Relaxed structures from a DFT study of star-C4 adsorbed on Ir(111)

They can include metastable forms and reference structures, such as a clean host or a free molecule. Learned potentials proposed many of the starting structures, and made any amorphous part.

A slab (C4Ir96), relaxed in rev-vdW-DF2 with the first 64 atoms held:
100
Lattice="10.9144 0 0 -5.4572 9.4522 0 0 0 25" pbc="T T F"
Ir 1.364 0.788 6
Ir 4.093 0.788 6
Ir 6.822 0.788 6
Ir 9.55 0.788 6
Ir 0 3.151 6
Ir 2.729 3.151 6
Ir 5.457 3.151 6
Ir 8.186 3.151 6
Ir -1.364 5.514 6
Ir 1.364 5.514 6
Ir 4.093 5.514 6
Ir 6.822 5.514 6
Ir -2.729 7.877 6
Ir 0 7.877 6
Ir 2.729 7.877 6
Ir 5.457 7.877 6
Ir 0 0 8.228
Ir 2.729 0 8.228
Ir 5.457 0 8.228
Ir 8.186 0 8.228
Ir -1.364 2.363 8.228
Ir 1.364 2.363 8.228
Ir 4.093 2.363 8.228
Ir 6.822 2.363 8.228
Ir -2.729 4.726 8.228
Ir 0 4.726 8.228
Ir 2.729 4.726 8.228
Ir 5.457 4.726 8.228
Ir -4.093 7.089 8.228
Ir -1.364 7.089 8.228
Ir 1.364 7.089 8.228
Ir 4.093 7.089 8.228
Ir 0 1.575 10.456
Ir 2.729 1.575 10.456
Ir 5.457 1.575 10.456
Ir 8.186 1.575 10.456
Ir -1.364 3.938 10.456
Ir 1.364 3.938 10.456
Ir 4.093 3.938 10.456
Ir 6.822 3.938 10.456
Ir -2.729 6.301 10.456
Ir 0 6.301 10.456
Ir 2.729 6.301 10.456
Ir 5.457 6.301 10.456
Ir -4.093 8.665 10.456
Ir -1.364 8.665 10.456
Ir 1.364 8.665 10.456
Ir 4.093 8.665 10.456
Ir 1.364 0.788 12.684
Ir 4.093 0.788 12.684
Ir 6.822 0.788 12.684
Ir 9.55 0.788 12.684
Ir 0 3.151 12.684
Ir 2.729 3.151 12.684
Ir 5.457 3.151 12.684
Ir 8.186 3.151 12.684
Ir -1.364 5.514 12.684
Ir 1.364 5.514 12.684
Ir 4.093 5.514 12.684
Ir 6.822 5.514 12.684
Ir -2.729 7.877 12.684
Ir 0 7.877 12.684
Ir 2.729 7.877 12.684
Ir 5.457 7.877 12.684
Ir 9.556 2.319 14.836
Ir 0.041 4.743 14.836
Ir 8.152 4.746 14.832
Ir 0.003 0.005 14.914
Ir 8.193 0.005 14.917
Ir 1.365 2.362 14.934
Ir 4.099 2.364 14.908
Ir 6.839 2.37 14.943
Ir 2.726 4.721 14.914
Ir 5.465 4.722 14.915
Ir -4.086 7.084 14.915
Ir -1.362 7.071 14.943
Ir 1.364 7.08 14.917
Ir 4.096 7.087 14.908
Ir -2.726 9.447 14.908
Ir 0.005 9.449 14.903
Ir -1.353 3.932 16.833
Ir 2.75 1.563 17.101
Ir 5.465 1.563 17.096
Ir 4.107 3.927 17.108
Ir 2.772 6.312 17.086
Ir 5.435 6.315 17.088
Ir 4.106 8.622 17.086
Ir -4.076 8.659 17.108
Ir -1.35 8.664 17.096
Ir 1.373 8.66 17.1
Ir 0.048 1.54 17.228
Ir 8.172 1.544 17.231
Ir 1.419 3.914 17.228
Ir 6.799 3.926 17.227
Ir -2.729 6.328 17.227
Ir 0.021 6.329 17.232
C -1.343 2.474 18.392
C -2.602 4.653 18.397
C -0.085 4.652 18.392
C -1.344 3.927 18.868

A slab (C4Ir96), relaxed in rev-vdW-DF2 with the first 64 atoms held:
100
Lattice="10.9144 0 0 -5.4572 9.4522 0 0 0 25" pbc="T T F"
Ir 1.364 0.788 6
Ir 4.093 0.788 6
Ir 6.822 0.788 6
Ir 9.55 0.788 6
Ir 0 3.151 6
Ir 2.729 3.151 6
Ir 5.457 3.151 6
Ir 8.186 3.151 6
Ir -1.364 5.514 6
Ir 1.364 5.514 6
Ir 4.093 5.514 6
Ir 6.822 5.514 6
Ir -2.729 7.877 6
Ir 0 7.877 6
Ir 2.729 7.877 6
Ir 5.457 7.877 6
Ir 0 0 8.228
Ir 2.729 0 8.228
Ir 5.457 0 8.228
Ir 8.186 0 8.228
Ir -1.364 2.363 8.228
Ir 1.364 2.363 8.228
Ir 4.093 2.363 8.228
Ir 6.822 2.363 8.228
Ir -2.729 4.726 8.228
Ir 0 4.726 8.228
Ir 2.729 4.726 8.228
Ir 5.457 4.726 8.228
Ir -4.093 7.089 8.228
Ir -1.364 7.089 8.228
Ir 1.364 7.089 8.228
Ir 4.093 7.089 8.228
Ir 0 1.575 10.456
Ir 2.729 1.575 10.456
Ir 5.457 1.575 10.456
Ir 8.186 1.575 10.456
Ir -1.364 3.938 10.456
Ir 1.364 3.938 10.456
Ir 4.093 3.938 10.456
Ir 6.822 3.938 10.456
Ir -2.729 6.301 10.456
Ir 0 6.301 10.456
Ir 2.729 6.301 10.456
Ir 5.457 6.301 10.456
Ir -4.093 8.665 10.456
Ir -1.364 8.665 10.456
Ir 1.364 8.665 10.456
Ir 4.093 8.665 10.456
Ir 1.364 0.788 12.684
Ir 4.093 0.788 12.684
Ir 6.822 0.788 12.684
Ir 9.55 0.788 12.684
Ir 0 3.151 12.684
Ir 2.729 3.151 12.684
Ir 5.457 3.151 12.684
Ir 8.186 3.151 12.684
Ir -1.364 5.514 12.684
Ir 1.364 5.514 12.684
Ir 4.093 5.514 12.684
Ir 6.822 5.514 12.684
Ir -2.729 7.877 12.684
Ir 0 7.877 12.684
Ir 2.729 7.877 12.684
Ir 5.457 7.877 12.684
Ir 9.554 2.324 14.841
Ir 0.036 4.742 14.842
Ir 8.156 4.743 14.838
Ir 0.001 0.005 14.917
Ir 8.193 0.005 14.917
Ir 1.367 2.361 14.919
Ir 4.096 2.367 14.91
Ir 6.83 2.367 14.928
Ir 2.724 4.723 14.917
Ir 5.462 4.724 14.918
Ir -4.089 7.086 14.918
Ir -1.363 7.08 14.928
Ir 1.364 7.081 14.917
Ir 4.095 7.088 14.921
Ir -2.731 9.448 14.91
Ir 0.007 9.448 14.905
Ir -1.357 3.933 16.863
Ir 2.776 1.548 17.095
Ir 5.434 1.549 17.091
Ir 4.099 3.942 17.101
Ir 2.73 6.292 17.09
Ir 5.475 6.291 17.093
Ir -4.093 8.658 17.101
Ir -1.354 8.698 17.091
Ir 1.384 8.653 17.089
Ir 4.102 8.668 17.09
Ir 0.033 1.557 17.241
Ir 8.179 1.558 17.247
Ir 1.397 3.919 17.24
Ir 6.806 3.928 17.246
Ir -2.727 6.321 17.246
Ir 0.011 6.316 17.247
C -0.096 3.206 18.447
C 8.292 3.208 18.448
C -1.36 5.394 18.448
C -1.357 3.935 18.891
